Relaxed structures from a DFT study of interstitial N at the (111) twin boundary in MnP-type NiSi

They can include metastable forms and reference structures, such as a clean host or a free molecule. Learned potentials proposed many of the starting structures, and made any amorphous part.

A slab (NNi120Si120), relaxed in r2SCAN with the first 42 atoms held:
241
Lattice="10.3848 6.2326 0 -7.9396 6.2326 0 0 0 37.08" pbc="T T F"
Si -6.46 6.604 17.323
Si -0.352 6.603 17.323
Si 5.756 6.603 17.323
Ni -4.723 5.061 17.432
Ni 1.385 5.062 17.432
Ni 7.494 5.061 17.432
Si -2.501 4.282 17.643
Si 3.607 4.282 17.643
Si 1.776 10.515 17.643
Ni 2.162 2.571 17.686
Si -0.055 3.265 17.675
Ni 0.33 8.804 17.686
Ni 6.438 8.804 17.686
Si -1.886 9.498 17.675
Si 4.222 9.498 17.675
Si -4.05 7.264 17.844
Si 2.059 7.263 17.844
Si 8.167 7.263 17.844
Ni 0.085 1.333 18.978
Ni -0.811 5.036 18.977
Ni 5.298 5.035 18.977
Ni -1.746 7.565 18.978
Ni 4.362 7.565 18.978
Ni 3.466 11.268 18.977
Si -4.04 7.27 20.108
Si 2.068 7.269 20.108
Si 8.176 7.269 20.108
Ni 2.168 2.575 20.275
Si -0.048 3.268 20.272
Si -2.494 4.283 20.309
Si 3.614 4.283 20.309
Ni 0.337 8.808 20.275
Ni 6.445 8.808 20.275
Si -1.879 9.5 20.272
Si 4.229 9.5 20.272
Si 1.783 10.516 20.309
Ni -4.713 5.064 20.511
Ni 1.395 5.064 20.511
Ni 7.504 5.064 20.511
Si -6.449 6.605 20.629
Si -0.341 6.605 20.629
Si 5.767 6.605 20.629
Ni -0.961 1.001 6.498
Ni -2.793 7.234 6.498
Ni 3.315 7.234 6.498
Ni -1.703 4.901 6.861
Ni 4.405 4.901 6.86
Ni 2.574 11.133 6.86
Si -5.632 5.255 7.185
Si 0.476 5.256 7.185
Si 6.584 5.255 7.185
Si 0.715 1.935 7.529
Si -1.793 2.804 7.473
Si 4.315 2.804 7.473
Si -1.116 8.167 7.529
Si 4.992 8.167 7.529
Si 2.483 9.037 7.473
Ni -3.953 3.651 7.61
Ni 2.155 3.651 7.609
Ni 0.324 9.883 7.61
Ni -5.076 7.371 7.869
Ni 1.032 7.371 7.869
Ni 7.14 7.371 7.869
Si -3.358 5.819 8.052
Si 2.751 5.819 8.052
Si 8.859 5.819 8.052
Ni -7.154 6.218 8.806
Ni -1.046 6.218 8.806
Ni 5.062 6.218 8.806
Ni -0.142 3.714 8.914
Ni 5.967 3.714 8.914
Ni 4.135 9.946 8.914
Si -4.02 4.028 9.793
Si 2.088 4.029 9.793
Si 0.257 10.261 9.793
Ni -2.258 2.538 9.916
Ni 3.85 2.538 9.916
Ni 2.019 8.77 9.916
Si 0.001 1.759 10.109
Si -5.479 6.991 10.11
Si 0.629 6.991 10.11
Si 6.737 6.991 10.11
Si -1.831 7.992 10.109
Si 4.277 7.992 10.109
Ni -3.24 6.221 10.315
Ni 2.868 6.221 10.315
Ni 8.976 6.221 10.315
Si -1.516 4.674 10.481
Si 4.592 4.674 10.481
Si 2.76 10.907 10.481
Ni -5.393 4.997 11.281
Ni 0.715 4.997 11.281
Ni 6.823 4.997 11.281
Ni 1.69 2.502 11.529
Ni -0.142 8.735 11.529
Ni 5.966 8.735 11.529
Si -2.161 2.816 12.207
Si 3.947 2.816 12.207
Si 2.116 9.048 12.207
Ni -0.446 1.294 12.439
Ni -2.277 7.526 12.439
Ni 3.831 7.526 12.439
Si -3.676 5.76 12.604
Si 2.432 5.76 12.604
Si 8.54 5.76 12.604
Si -6.138 6.749 12.669
Si -0.03 6.749 12.669
Si 6.078 6.749 12.669
Ni -1.429 4.985 12.791
Ni 4.679 4.985 12.791
Ni 2.848 11.217 12.791
Si 0.28 3.454 13.023
Si -1.552 9.687 13.024
Si 4.556 9.686 13.023
Ni -3.561 3.759 13.736
Ni 2.547 3.759 13.736
Ni 0.716 9.992 13.736
Ni -4.411 7.508 13.99
Ni 1.697 7.508 13.989
Ni 7.806 7.508 13.99
Si -0.323 1.558 14.73
Si -2.155 7.79 14.73
Si 3.953 7.79 14.73
Ni -6.545 6.265 14.98
Ni -0.437 6.265 14.98
Ni 5.672 6.265 14.98
Si -1.846 4.519 15.084
Si 4.263 4.519 15.084
Si 2.431 10.752 15.084
Si -4.31 5.504 15.171
Si 1.798 5.505 15.171
Si 7.906 5.505 15.171
Ni 0.403 3.723 15.307
Ni -1.428 9.955 15.307
Ni 4.68 9.955 15.307
Si 2.115 2.202 15.48
Si 0.284 8.434 15.48
Si 6.392 8.434 15.48
Ni -1.718 2.548 16.219
Ni -3.549 8.781 16.219
Ni 2.559 8.78 16.219
Ni -2.574 6.267 16.495
Ni 3.534 6.267 16.495
Ni 9.643 6.267 16.495
Ni -2.558 6.269 21.447
Ni 3.547 6.269 21.451
Ni 9.656 6.271 21.453
Ni -1.705 2.552 21.736
Ni -3.539 8.783 21.732
Ni 2.57 8.784 21.735
Si 2.128 2.202 22.477
Si 0.298 8.431 22.477
Si 6.401 8.431 22.474
Ni 0.419 3.722 22.646
Ni -1.413 9.953 22.628
Ni 4.694 9.953 22.638
Si -4.299 5.505 22.77
Si 1.81 5.507 22.774
Si 7.915 5.505 22.77
Si -1.829 4.524 22.872
Si 4.275 4.521 22.869
Si 2.446 10.758 22.868
Ni -6.534 6.27 22.984
Ni -0.425 6.267 22.981
Ni 5.679 6.266 22.976
Si -0.308 1.564 23.223
Si -2.142 7.791 23.211
Si 3.963 7.79 23.221
Ni -4.395 7.505 23.955
Ni 1.709 7.502 23.964
Ni 7.822 7.507 23.952
Ni -3.548 3.757 24.207
Ni 2.555 3.762 24.214
Ni 0.726 9.993 24.208
Si 0.307 3.449 24.944
Si -1.537 9.683 24.916
Si 4.578 9.684 24.927
Ni -1.413 4.985 25.181
Ni 4.691 4.989 25.162
Ni 2.869 11.227 25.163
Si -3.663 5.757 25.327
Si 8.559 5.762 25.327
Si -0.004 6.739 25.297
Si 6.104 6.742 25.284
Si -6.102 6.755 25.308
Si 2.448 5.755 25.353
Ni -0.413 1.291 25.514
Ni -2.255 7.52 25.5
Ni 3.852 7.519 25.514
Si -2.143 2.809 25.714
Si 3.961 2.813 25.717
Si 2.134 9.05 25.716
Ni -0.124 8.734 26.43
Ni 5.987 8.726 26.437
Ni 1.714 2.503 26.48
Ni -5.362 4.985 26.662
Ni 0.749 4.972 26.686
Ni 6.856 4.985 26.652
Si -1.497 4.662 27.487
Si 4.596 4.69 27.463
Si 2.771 10.914 27.454
Ni -3.203 6.199 27.596
Ni 2.882 6.212 27.637
Ni 8.996 6.211 27.609
Si 0.038 1.719 27.84
Si -1.805 7.962 27.81
Si 4.304 7.962 27.829
Si -5.452 6.945 27.922
Si 6.733 6.943 27.872
Si 0.62 6.962 27.857
Ni -2.25 2.486 27.973
Ni 3.883 2.495 27.983
Ni 2.035 8.733 27.985
Si -3.957 4.052 28.173
Si 2.157 4.06 28.235
Si 0.339 10.296 28.159
Ni 6.035 3.742 28.892
Ni 4.159 9.96 28.926
Ni -0.162 3.673 29.019
Ni -7.201 6.186 29.235
Ni -1.11 6.223 29.238
Ni 5.019 6.208 29.252
Si -3.264 5.898 29.991
Si 2.891 5.881 30.032
Si 8.954 5.922 29.99
Ni 1.014 7.376 30.085
Ni 7.087 7.378 30.101
Ni -5.084 7.398 30.211
Si -1.916 2.899 30.324
Si 4.415 2.854 30.311
Ni 0.373 9.877 30.332
Ni 2.178 3.649 30.449
Ni -4.012 3.66 30.354
Si -1.205 8.238 30.385
Si 4.844 8.217 30.408
Si 2.507 9.012 30.35
Si 0.271 1.809 30.498
Si 0.589 5.247 30.496
Si -5.585 5.228 30.605
Si 6.678 5.207 30.632
N 1.671 2.12 31.391
